Relaxed crystal structures

Y2Ni2Al (Immm), relaxed in r2SCAN+rVV10:
{"group": "Immm", "cell": {"a": 4.165, "b": 5.358, "c": 8.288}, "sites": [["Y", "4i", 0, 0, 0.2974], ["Ni", "4g", 0, 0.2667, 0], ["Al", "2b", 0, 0.5, 0.5]]}

Mn2Ni2Al (I4/mmm), relaxed in r2SCAN+rVV10:
{"group": "I4/mmm", "cell": {"a": 2.956, "c": 14.007}, "sites": [["Al", "2a", 0, 0, 0], ["Ni", "4e", 0, 0, 0.4023], ["Mn", "4e", 0, 0, 0.1982]]}

Mn2Ni2Be (I4/mmm), relaxed in r2SCAN+rVV10:
{"group": "I4/mmm", "cell": {"a": 2.585, "c": 16.388}, "sites": [["Be", "2a", 0, 0, 0], ["Ni", "4e", 0, 0, 0.42], ["Mn", "4e", 0, 0, 0.1866]]}

Mn2Ni2Ga (I4/mmm), relaxed in r2SCAN+rVV10:
{"group": "I4/mmm", "cell": {"a": 2.981, "c": 13.817}, "sites": [["Ga", "2a", 0, 0, 0], ["Ni", "4e", 0, 0, 0.4029], ["Mn", "4e", 0, 0, 0.1979]]}

MnNi2Be2 (I4mm), relaxed in r2SCAN+rVV10:
{"group": "I4mm", "cell": {"a": 2.592, "c": 14.394}, "sites": [["Mn", "2a", 0, 0, 0], ["Ni", "2a", 0, 0, 0.6201], ["Be", "2a", 0, 0, 0.2113], ["Ni", "2a", 0, 0, 0.8011], ["Be", "2a", 0, 0, 0.3862]]}

Mn2Ni2Be (P4/mmm), relaxed in r2SCAN+rVV10:
{"group": "P4/mmm", "cell": {"a": 2.575, "c": 16.379}, "sites": [["Mn", "1a", 0, 0, 0], ["Ni", "2h", 0.5, 0.5, 0.1078], ["Be", "2g", 0, 0, 0.1876], ["Ni", "2h", 0.5, 0.5, 0.2683], ["Mn", "2g", 0, 0, 0.3755], ["Mn", "1d", 0.5, 0.5, 0.5]]}

MnNi2Be (P4/mmm), relaxed in r2SCAN+rVV10:
{"group": "P4/mmm", "cell": {"a": 2.557, "c": 6.196}, "sites": [["Mn", "1a", 0, 0, 0], ["Ni", "2h", 0.5, 0.5, 0.2867], ["Be", "1b", 0, 0, 0.5]]}

Mn2Ni2Be (I4/mmm), relaxed in r2SCAN+rVV10:
{"group": "I4/mmm", "cell": {"a": 2.573, "c": 49.12}, "sites": [["Be", "2a", 0, 0, 0], ["Ni", "4e", 0, 0, 0.4732], ["Mn", "4e", 0, 0, 0.0627], ["Ni", "4e", 0, 0, 0.4013], ["Be", "4e", 0, 0, 0.1253], ["Ni", "4e", 0, 0, 0.3478], ["Mn", "4e", 0, 0, 0.188], ["Mn", "4e", 0, 0, 0.2702]]}
